Relaxed structures from a DFT study of B on C's site at the C core of the Frank partial of vacancy type in SiC (P63mc)

They can include metastable forms and reference structures, such as a clean host or a free molecule. Learned potentials proposed many of the starting structures, and made any amorphous part.

The defect in the dipole's cell (BC359Si360, charge -1), relaxed in r2SCAN:
720
Lattice="15.9459 -19.0004 0.0069 16.0182 19.0004 0.1043 0 0 12.3107" pbc="T T T"
Si 19.472 -8.435 0.049
C 14.194 -6.488 0.049
C 21.251 -8.996 0.052
C 19.479 -6.546 0.071
Si 15.979 -5.928 0.068
Si 21.234 -5.866 0.074
C 16.029 -4.058 0.104
C 21.252 -4 0.094
C 10.713 -3.723 0.057
Si 17.791 -3.437 0.109
Si 12.545 -3.331 0.099
C 17.872 -1.564 0.149
C 9.003 2.893 0.105
Si 10.735 3.75 0.148
Si 21.25 3.99 0.147
C 10.694 5.612 0.114
Si 7.121 5.747 0.069
C 16.013 5.93 0.123
C 21.277 5.85 0.106
Si 12.459 6.376 0.118
Si 17.771 6.57 0.115
C 7.127 7.658 0.065
C 12.47 8.256 0.096
C 17.769 8.462 0.091
Si 10.66 8.681 0.087
Si 15.992 9.078 0.091
C 10.663 10.564 0.065
C 12.694 -1.508 0.174
Si 10.976 -0.862 0.229
Si 16.129 -0.935 0.159
Si 21.358 -0.914 0.15
C 16.128 0.931 0.191
Si 14.388 1.549 0.205
Si 19.54 1.55 0.222
C 14.297 3.411 0.161
C 19.495 3.421 0.156
Si 16.032 4.056 0.152
C 11.048 0.929 0.278
C 21.277 0.915 0.303
Si 9.208 1.041 0.401
Si 6.428 0.218 1.246
C 4.494 -0.357 1.343
C 25.257 0.46 1.346
C 7.998 -3.322 1.414
C 2.624 -2.904 1.444
Si 4.459 -2.301 1.422
Si 0.79 0.321 1.425
C 16.784 -16.755 1.47
C 18.62 -14.202 1.521
C 13.234 -14.038 1.5
Si 15.033 -13.489 1.513
Si 20.411 -13.521 1.55
C 15.042 -11.571 1.543
C 9.731 -11.099 1.518
Si 13.286 -10.822 1.536
C 7.944 -8.389 1.502
Si 11.513 -8.146 1.539
C 6.161 -5.68 1.478
Si 7.967 -5.22 1.466
Si 24.228 -1.105 1.539
C 30.89 -0.307 1.537
Si 27.184 0.531 1.479
C 6.361 2.29 1.487
Si 2.671 2.873 1.471
C 20.402 -11.588 1.575
Si 18.609 -10.998 1.562
C 18.597 -9.097 1.581
C 13.265 -8.931 1.554
C 23.924 -8.746 1.601
Si 16.829 -8.457 1.577
Si 22.117 -8.306 1.596
C 16.843 -6.567 1.603
C 22.116 -6.437 1.61
C 11.518 -6.268 1.556
Si 18.608 -5.937 1.613
Si 13.335 -5.828 1.591
Si 23.864 -5.712 1.6
C 18.645 -4.064 1.641
C 13.394 -3.98 1.637
C 23.842 -3.891 1.598
Si 15.176 -3.415 1.648
Si 20.394 -3.405 1.641
Si 9.83 -3.022 1.601
Si 25.495 -2.978 1.592
C 29.107 -2.934 1.566
C 27.365 2.52 1.562
Si 29.188 3.025 1.575
Si 8.057 3.305 1.634
Si 23.878 3.8 1.577
C 8.034 5.225 1.619
C 23.934 5.646 1.588
Si 25.755 6.004 1.601
Si 9.78 6.098 1.646
Si 20.416 6.508 1.643
C 9.798 7.985 1.628
Si 7.982 8.374 1.606
C 15.124 8.423 1.634
C 20.418 8.39 1.622
Si 23.994 8.724 1.609
Si 13.33 8.941 1.631
Si 18.655 9.076 1.625
C 13.319 10.842 1.608
C 18.64 10.973 1.606
Si 11.51 11.298 1.602
Si 22.201 11.416 1.603
Si 16.857 11.633 1.604
C 11.494 13.214 1.589
C 16.838 13.554 1.583
Si 13.216 14.087 1.581
Si 18.637 14.174 1.577
Si 14.97 16.754 1.554
C 15.273 -1.552 1.696
C 20.49 -1.544 1.683
Si 13.538 -0.914 1.721
Si 18.73 -0.937 1.692
Si 16.958 1.561 1.73
C 11.681 3.329 1.702
C 16.898 3.439 1.695
C 22.094 3.359 1.69
Si 13.409 3.99 1.694
Si 18.642 4.055 1.69
C 13.375 5.844 1.662
C 18.643 5.931 1.658
Si 15.126 6.536 1.658
C 9.98 -1.221 1.754
C 13.569 0.929 1.752
C 18.697 0.927 1.75
Si 11.822 1.51 1.798
Si 22.167 1.514 1.881
B 8.7 -0.116 2.068
C 7.182 -0.609 2.694
Si 24.478 1.275 2.832
Si 7.154 -2.514 2.907
Si 3.573 0.297 2.912
C 14.04 -16.693 3.005
Si 15.876 -16.1 3.014
C 15.914 -14.174 3.047
Si 12.383 -13.298 3.044
Si 8.845 -7.848 3.041
C 8.829 -5.954 3.022
Si 5.302 -4.955 3.009
C 5.325 -3.032 2.973
C 1.714 -0.328 2.955
C 28.057 -0.27 3.04
C 3.59 2.234 3.001
Si 5.416 2.902 3.028
Si 17.716 -13.559 3.063
C 17.717 -11.638 3.094
C 12.384 -11.385 3.07
Si 15.943 -10.97 3.087
Si 21.265 -10.886 3.122
Si 10.637 -10.568 3.06
C 15.935 -9.074 3.108
C 21.251 -8.996 3.13
C 10.599 -8.679 3.071
Si 14.177 -8.365 3.1
Si 19.472 -8.435 3.126
Si 24.798 -8.042 3.141
C 14.194 -6.488 3.127
C 19.48 -6.547 3.149
C 24.799 -6.17 3.138
Si 15.979 -5.928 3.145
Si 10.658 -5.573 3.098
Si 26.52 -5.269 3.135
C 10.706 -3.72 3.149
Si 22.989 -3.317 3.136
C 26.491 -3.339 3.128
Si 28.156 -2.334 3.1
C 23.155 -1.421 3.11
Si 29.96 0.354 3.073
C 24.699 3.093 3.094
Si 26.544 3.325 3.111
C 5.385 4.873 3.082
C 26.602 5.247 3.136
Si 7.121 5.746 3.145
Si 23.075 6.33 3.139
C 7.127 7.657 3.143
C 23.077 8.203 3.146
C 10.663 10.564 3.143
C 21.302 10.844 3.144
C 15.973 10.98 3.147
Si 14.174 11.552 3.143
Si 19.534 11.583 3.142
C 14.145 13.493 3.123
C 19.519 13.497 3.121
Si 15.926 14.187 3.118
C 15.899 16.115 3.096
Si 17.725 16.749 3.084
Si 21.234 -5.866 3.152
C 16.029 -4.059 3.181
C 21.252 -4 3.171
Si 17.791 -3.437 3.187
Si 12.539 -3.327 3.181
C 17.872 -1.564 3.226
Si 16.128 -0.934 3.236
Si 21.358 -0.914 3.228
C 9.007 2.908 3.212
C 14.296 3.411 3.239
C 19.495 3.421 3.233
Si 10.738 3.754 3.234
Si 21.25 3.99 3.224
Si 16.032 4.056 3.23
C 10.696 5.615 3.195
C 16.013 5.93 3.201
C 21.277 5.85 3.184
Si 12.46 6.377 3.197
Si 17.771 6.57 3.193
C 12.47 8.256 3.174
C 17.769 8.462 3.169
Si 10.66 8.681 3.165
Si 21.321 8.956 3.156
Si 15.992 9.078 3.169
C 12.674 -1.503 3.263
Si 10.941 -0.85 3.272
C 16.127 0.931 3.269
Si 14.387 1.55 3.282
Si 19.54 1.55 3.299
C 11.061 0.935 3.369
C 21.277 0.915 3.381
Si 9.226 1.059 3.497
Si 6.338 0.188 4.298
C 4.474 -0.37 4.433
C 25.257 0.46 4.423
C 16.783 -16.755 4.547
Si 7.966 -5.221 4.542
C 7.99 -3.322 4.489
C 2.618 -2.909 4.524
Si 4.448 -2.317 4.497
Si 0.789 0.321 4.502
Si 2.67 2.873 4.546
C 18.619 -14.202 4.598
C 13.233 -14.038 4.578
Si 15.033 -13.49 4.591
Si 20.41 -13.52 4.626
C 15.042 -11.571 4.62
C 9.731 -11.1 4.596
Si 18.609 -10.998 4.64
Si 13.286 -10.822 4.614
C 13.266 -8.931 4.632
C 7.944 -8.389 4.58
Si 11.513 -8.147 4.617
C 11.519 -6.269 4.635
C 6.16 -5.679 4.556
C 29.107 -2.934 4.644
Si 24.227 -1.104 4.616
C 30.889 -0.308 4.615
Si 27.185 0.53 4.556
C 6.353 2.28 4.558
C 27.365 2.52 4.64
Si 14.97 16.753 4.632
C 20.401 -11.587 4.653
C 18.597 -9.096 4.659
C 23.924 -8.746 4.679
Si 16.829 -8.457 4.654
Si 22.117 -8.306 4.674
C 16.843 -6.567 4.68
C 22.116 -6.437 4.688
Si 18.608 -5.937 4.691
Si 13.336 -5.829 4.668
Si 23.864 -5.712 4.678
C 18.645 -4.064 4.719
C 13.396 -3.981 4.713
C 23.842 -3.891 4.675
Si 15.178 -3.415 4.725
Si 20.395 -3.405 4.719
Si 9.809 -3.002 4.68
Si 25.496 -2.978 4.67
Si 29.188 3.025 4.653
Si 8.044 3.314 4.714
Si 23.878 3.8 4.655
C 8.027 5.229 4.702
C 23.934 5.646 4.666
C 13.375 5.844 4.74
C 18.643 5.931 4.736
Si 25.755 6.004 4.679
Si 9.778 6.099 4.724
Si 15.127 6.536 4.736
Si 20.416 6.508 4.721
C 9.797 7.985 4.707
Si 7.981 8.374 4.684
C 15.124 8.423 4.712
C 20.418 8.39 4.7
Si 23.994 8.724 4.687
Si 13.33 8.941 4.709
Si 18.655 9.076 4.704
C 13.319 10.842 4.686
C 18.64 10.973 4.686
Si 11.51 11.298 4.68
Si 22.201 11.415 4.681
Si 16.856 11.632 4.682
C 11.494 13.214 4.667
C 16.836 13.552 4.662
Si 13.215 14.087 4.659
Si 18.634 14.17 4.654
C 15.274 -1.552 4.772
C 20.491 -1.544 4.76
Si 13.54 -0.913 4.793
Si 18.73 -0.937 4.769
C 13.577 0.929 4.835
C 18.698 0.927 4.827
Si 16.959 1.562 4.807
C 11.686 3.328 4.785
C 16.898 3.439 4.772
C 22.094 3.359 4.767
Si 13.413 3.99 4.774
Si 18.642 4.055 4.768
C 9.938 -1.169 4.868
Si 11.836 1.511 4.878
Si 22.168 1.514 4.959
C 8.762 -0.066 5.167
C 7.271 -0.558 5.71
Si 24.478 1.275 5.909
C 5.34 -3.009 6.049
Si 7.177 -2.509 5.983
C 1.711 -0.328 6.035
Si 3.563 0.297 5.997
C 14.04 -16.693 6.082
Si 15.876 -16.1 6.091
C 15.914 -14.174 6.125
Si 17.715 -13.559 6.14
Si 12.383 -13.298 6.122
C 12.384 -11.384 6.148
Si 10.637 -10.568 6.138
C 10.599 -8.679 6.149
Si 8.846 -7.848 6.119
C 8.831 -5.951 6.098
Si 5.311 -4.948 6.086
C 28.057 -0.27 6.118
C 3.587 2.233 6.079
Si 5.411 2.901 6.103
C 17.717 -11.638 6.171
Si 15.943 -10.97 6.165
Si 21.264 -10.885 6.2
C 15.935 -9.074 6.186
C 21.251 -8.995 6.207
Si 14.177 -8.365 6.178
Si 19.472 -8.435 6.204
Si 24.798 -8.041 6.218
C 14.195 -6.488 6.204
C 19.479 -6.546 6.226
C 24.799 -6.169 6.216
Si 15.98 -5.928 6.222
Si 21.234 -5.866 6.229
Si 10.658 -5.567 6.171
Si 26.52 -5.269 6.212
C 21.252 -4 6.249
C 10.706 -3.705 6.219
Si 22.99 -3.317 6.213
C 26.491 -3.339 6.206
Si 28.156 -2.334 6.178
C 23.155 -1.421 6.188
Si 29.96 0.354 6.151
C 24.699 3.093 6.172
Si 26.544 3.325 6.189
C 5.383 4.871 6.159
C 26.602 5.247 6.213
Si 7.117 5.75 6.225
Si 23.075 6.33 6.217
C 7.125 7.659 6.222
C 23.077 8.203 6.224
C 17.769 8.462 6.247
Si 10.659 8.681 6.242
Si 21.321 8.956 6.234
Si 15.992 9.078 6.247
C 10.663 10.564 6.221
C 21.303 10.845 6.223
C 15.973 10.98 6.226
Si 14.174 11.552 6.221
Si 19.537 11.586 6.22
C 14.145 13.493 6.201
C 19.525 13.504 6.198
Si 15.926 14.187 6.197
C 15.898 16.115 6.175
Si 17.724 16.748 6.164
C 16.03 -4.059 6.258
Si 17.792 -3.437 6.264
Si 12.544 -3.331 6.255
C 17.873 -1.564 6.303
C 12.687 -1.507 6.337
Si 16.13 -0.934 6.312
Si 21.358 -0.914 6.305
C 16.131 0.931 6.348
C 8.994 2.87 6.282
C 14.299 3.412 6.317
C 19.495 3.421 6.311
Si 10.737 3.746 6.309
Si 21.25 3.99 6.302
Si 16.034 4.056 6.308
C 10.69 5.608 6.272
C 16.013 5.93 6.279
C 21.277 5.85 6.262
Si 12.458 6.374 6.274
Si 17.772 6.571 6.271
C 12.469 8.254 6.252
Si 10.972 -0.862 6.373
C 11.052 0.926 6.445
Si 14.393 1.55 6.361
Si 19.54 1.55 6.376
C 21.277 0.915 6.458
Si 9.23 1.028 6.568
Si 6.36 0.223 7.377
C 4.49 -0.36 7.504
C 25.257 0.46 7.501
C 16.782 -16.755 7.625
C 6.163 -5.676 7.633
Si 7.97 -5.222 7.62
C 7.997 -3.319 7.567
C 2.624 -2.904 7.601
Si 4.456 -2.307 7.576
Si 0.788 0.321 7.582
Si 27.184 0.531 7.634
C 6.351 2.285 7.637
Si 2.668 2.874 7.625
C 18.618 -14.202 7.676
C 13.233 -14.038 7.656
Si 15.033 -13.489 7.668
Si 20.408 -13.521 7.704
C 15.042 -11.571 7.698
C 20.401 -11.588 7.73
C 9.731 -11.1 7.673
Si 18.608 -10.998 7.717
Si 13.286 -10.822 7.691
C 18.597 -9.097 7.736
C 13.265 -8.931 7.709
Si 16.829 -8.457 7.732
C 7.944 -8.388 7.657
Si 11.513 -8.146 7.693
C 11.519 -6.265 7.71
Si 13.337 -5.829 7.745
Si 25.495 -2.978 7.748
C 29.106 -2.934 7.722
Si 24.228 -1.105 7.694
C 30.889 -0.307 7.693
C 27.365 2.52 7.718
Si 29.188 3.025 7.73
Si 23.878 3.8 7.732
C 23.934 5.646 7.744
C 11.494 13.214 7.745
C 16.839 13.555 7.739
Si 13.215 14.087 7.737
Si 18.637 14.173 7.732
Si 14.969 16.754 7.711
C 23.924 -8.745 7.756
Si 22.117 -8.306 7.751
C 16.843 -6.567 7.758
C 22.116 -6.437 7.765
Si 18.608 -5.937 7.768
Si 23.864 -5.712 7.756
C 18.646 -4.064 7.796
C 13.397 -3.982 7.79
C 23.842 -3.891 7.753
Si 15.18 -3.416 7.802
Si 20.395 -3.405 7.796
Si 9.816 -3.006 7.761
C 15.278 -1.553 7.849
C 20.491 -1.544 7.837
Si 18.731 -0.937 7.847
Si 8.041 3.309 7.791
C 16.9 3.439 7.85
C 22.094 3.359 7.845
Si 18.643 4.055 7.845
C 8.029 5.223 7.776
C 13.374 5.843 7.818
C 18.643 5.931 7.813
Si 25.755 6.004 7.757
Si 9.777 6.097 7.802
Si 15.126 6.536 7.813
Si 20.416 6.508 7.799
C 9.796 7.983 7.784
Si 7.981 8.375 7.762
C 15.124 8.423 7.79
C 20.418 8.39 7.778
Si 23.994 8.724 7.764
Si 13.329 8.94 7.787
Si 18.656 9.077 7.781
C 13.319 10.841 7.764
C 18.641 10.975 7.763
Si 11.51 11.298 7.757
Si 22.202 11.417 7.758
Si 16.857 11.633 7.76
C 9.949 -1.175 7.948
Si 13.548 -0.913 7.873
C 13.574 0.929 7.909
C 18.7 0.927 7.905
Si 16.962 1.562 7.885
C 11.685 3.325 7.86
Si 13.413 3.99 7.851
Si 11.832 1.509 7.959
Si 22.168 1.513 8.036
C 8.764 -0.067 8.21
C 7.28 -0.56 8.77
Si 24.478 1.275 8.987
C 5.345 -3.005 9.126
Si 7.182 -2.509 9.062
C 1.716 -0.326 9.11
Si 3.57 0.302 9.076
C 14.04 -16.692 9.16
Si 15.876 -16.1 9.17
C 15.914 -14.174 9.203
Si 17.715 -13.558 9.219
Si 12.383 -13.297 9.199
C 17.717 -11.638 9.249
C 12.384 -11.384 9.226
Si 15.943 -10.97 9.242
Si 10.637 -10.569 9.215
C 10.6 -8.679 9.225
Si 8.846 -7.848 9.196
C 8.833 -5.952 9.175
Si 10.661 -5.569 9.249
Si 5.313 -4.946 9.165
C 28.056 -0.27 9.195
Si 29.959 0.355 9.229
C 3.588 2.235 9.157
Si 5.411 2.904 9.186
C 24.699 3.093 9.25
C 5.384 4.872 9.236
Si 17.727 16.75 9.242
Si 21.264 -10.885 9.277
C 15.935 -9.074 9.264
C 21.251 -8.995 9.285
Si 14.178 -8.365 9.255
Si 19.472 -8.435 9.282
Si 24.798 -8.041 9.296
C 14.195 -6.488 9.281
C 19.479 -6.546 9.304
C 24.799 -6.169 9.294
Si 15.98 -5.929 9.3
Si 21.234 -5.866 9.307
Si 26.52 -5.269 9.29
C 16.03 -4.059 9.335
C 21.252 -3.999 9.327
C 10.71 -3.708 9.296
Si 17.793 -3.437 9.341
Si 12.548 -3.333 9.333
Si 22.989 -3.317 9.291
C 26.491 -3.338 9.284
Si 28.156 -2.334 9.256
C 23.155 -1.421 9.265
Si 26.544 3.325 9.267
C 26.602 5.247 9.291
C 10.69 5.607 9.348
Si 7.117 5.75 9.3
C 21.277 5.85 9.34
Si 23.075 6.33 9.295
Si 17.772 6.571 9.348
C 7.126 7.659 9.297
C 23.077 8.203 9.301
C 12.468 8.254 9.33
C 17.769 8.463 9.324
Si 10.659 8.681 9.32
Si 21.322 8.957 9.312
Si 15.992 9.078 9.324
C 10.663 10.564 9.298
C 21.303 10.846 9.3
C 15.974 10.981 9.303
Si 14.174 11.552 9.298
Si 19.538 11.587 9.298
C 14.146 13.494 9.278
C 19.527 13.506 9.276
Si 15.928 14.188 9.274
C 15.9 16.116 9.252
C 17.875 -1.565 9.381
C 12.694 -1.509 9.413
Si 16.133 -0.935 9.39
Si 21.358 -0.914 9.383
C 16.131 0.931 9.424
Si 14.393 1.551 9.438
C 8.993 2.867 9.354
C 14.299 3.412 9.393
C 19.495 3.421 9.389
Si 10.737 3.745 9.386
Si 21.25 3.99 9.38
Si 16.035 4.056 9.385
C 16.013 5.93 9.356
Si 12.458 6.374 9.352
Si 10.981 -0.865 9.459
C 11.048 0.923 9.52
C 21.278 0.915 9.537
Si 19.541 1.55 9.455
Si 9.224 1.021 9.639
Si 6.363 0.222 10.461
C 8.001 -3.323 10.642
C 4.493 -0.359 10.581
C 25.257 0.46 10.579
C 16.783 -16.754 10.703
C 13.233 -14.038 10.733
Si 15.033 -13.489 10.746
C 7.944 -8.388 10.735
C 6.164 -5.675 10.711
Si 7.972 -5.223 10.697
C 2.626 -2.902 10.679
Si 4.46 -2.305 10.656
Si 0.79 0.322 10.659
Si 27.184 0.531 10.712
C 6.355 2.286 10.716
Si 2.67 2.874 10.705
C 18.619 -14.202 10.754
Si 20.41 -13.521 10.783
C 15.042 -11.571 10.776
C 20.401 -11.588 10.808
C 9.731 -11.099 10.751
Si 18.608 -10.998 10.795
Si 13.287 -10.822 10.769
C 18.597 -9.097 10.814
C 13.266 -8.932 10.787
C 23.924 -8.746 10.834
Si 16.829 -8.457 10.81
Si 22.117 -8.306 10.829
Si 11.513 -8.148 10.77
C 16.843 -6.567 10.836
C 22.116 -6.437 10.843
C 11.52 -6.27 10.786
Si 18.608 -5.937 10.846
Si 13.337 -5.83 10.823
Si 23.864 -5.712 10.834
C 23.842 -3.891 10.831
Si 9.82 -3.008 10.84
Si 25.495 -2.978 10.825
C 29.107 -2.934 10.799
Si 24.227 -1.104 10.772
C 30.889 -0.307 10.77
C 27.365 2.52 10.795
Si 29.188 3.025 10.808
Si 23.878 3.8 10.81
C 8.028 5.229 10.848
C 23.934 5.646 10.821
Si 25.755 6.004 10.834
Si 7.981 8.374 10.839
Si 23.994 8.725 10.842
C 13.319 10.842 10.841
C 18.641 10.975 10.84
Si 11.51 11.298 10.835
Si 22.202 11.417 10.836
Si 16.858 11.634 10.837
C 11.494 13.214 10.822
C 16.84 13.555 10.816
Si 13.216 14.087 10.814
Si 18.638 14.175 10.811
Si 14.97 16.754 10.788
C 18.645 -4.064 10.874
C 13.398 -3.983 10.867
Si 15.18 -3.416 10.88
Si 20.394 -3.405 10.874
C 15.281 -1.553 10.926
C 20.491 -1.544 10.916
Si 18.73 -0.937 10.925
Si 8.047 3.317 10.867
C 11.687 3.326 10.933
C 16.899 3.439 10.928
C 22.094 3.359 10.923
Si 13.413 3.99 10.927
Si 18.643 4.055 10.923
C 13.375 5.843 10.895
C 18.643 5.931 10.891
Si 9.778 6.099 10.879
Si 15.127 6.536 10.891
Si 20.416 6.508 10.876
C 9.797 7.985 10.861
C 15.124 8.423 10.867
C 20.418 8.39 10.855
Si 13.329 8.941 10.864
Si 18.656 9.077 10.859
C 9.956 -1.177 11.02
Si 13.55 -0.914 10.952
C 13.575 0.929 10.983
C 18.698 0.927 10.983
Si 11.832 1.509 11.037
Si 16.959 1.561 10.963
Si 22.168 1.514 11.115
C 8.766 -0.07 11.264
C 7.294 -0.577 11.833
Si 7.186 -2.512 12.138
Si 24.477 1.275 12.065
C 14.041 -16.692 12.238
Si 15.876 -16.1 12.247
Si 5.313 -4.945 12.244
C 5.346 -3.006 12.204
C 1.715 -0.326 12.186
Si 3.574 0.301 12.158
C 3.591 2.236 12.235
C 15.914 -14.174 12.28
Si 17.716 -13.559 12.297
Si 12.383 -13.297 12.277
C 17.717 -11.638 12.327
C 12.384 -11.384 12.303
Si 15.943 -10.97 12.32
Si 10.637 -10.568 12.293
C 15.935 -9.074 12.341
C 10.6 -8.679 12.303
Si 14.177 -8.365 12.334
Si 8.845 -7.848 12.274
C 8.83 -5.953 12.254
Si 10.661 -5.575 12.324
Si 28.156 -2.334 12.333
C 23.155 -1.421 12.343
C 28.057 -0.27 12.273
Si 29.96 0.355 12.306
Si 5.416 2.901 12.269
C 24.699 3.093 12.327
Si 26.544 3.325 12.344
C 5.387 4.872 12.315
C 15.9 16.116 12.329
Si 17.727 16.751 12.319
Si 21.265 -10.886 12.355
Si 24.798 -8.041 12.374
C 24.799 -6.169 12.371
Si 26.52 -5.269 12.368
Si 22.989 -3.317 12.369
C 26.491 -3.339 12.361
C 26.602 5.247 12.369
Si 23.075 6.33 12.372
C 23.077 8.203 12.379
Si 21.321 8.957 12.389
C 21.303 10.845 12.377
C 15.974 10.981 12.38
Si 14.174 11.552 12.375
Si 19.538 11.587 12.375
C 14.145 13.494 12.356
C 19.527 13.505 12.354
Si 15.927 14.188 12.351
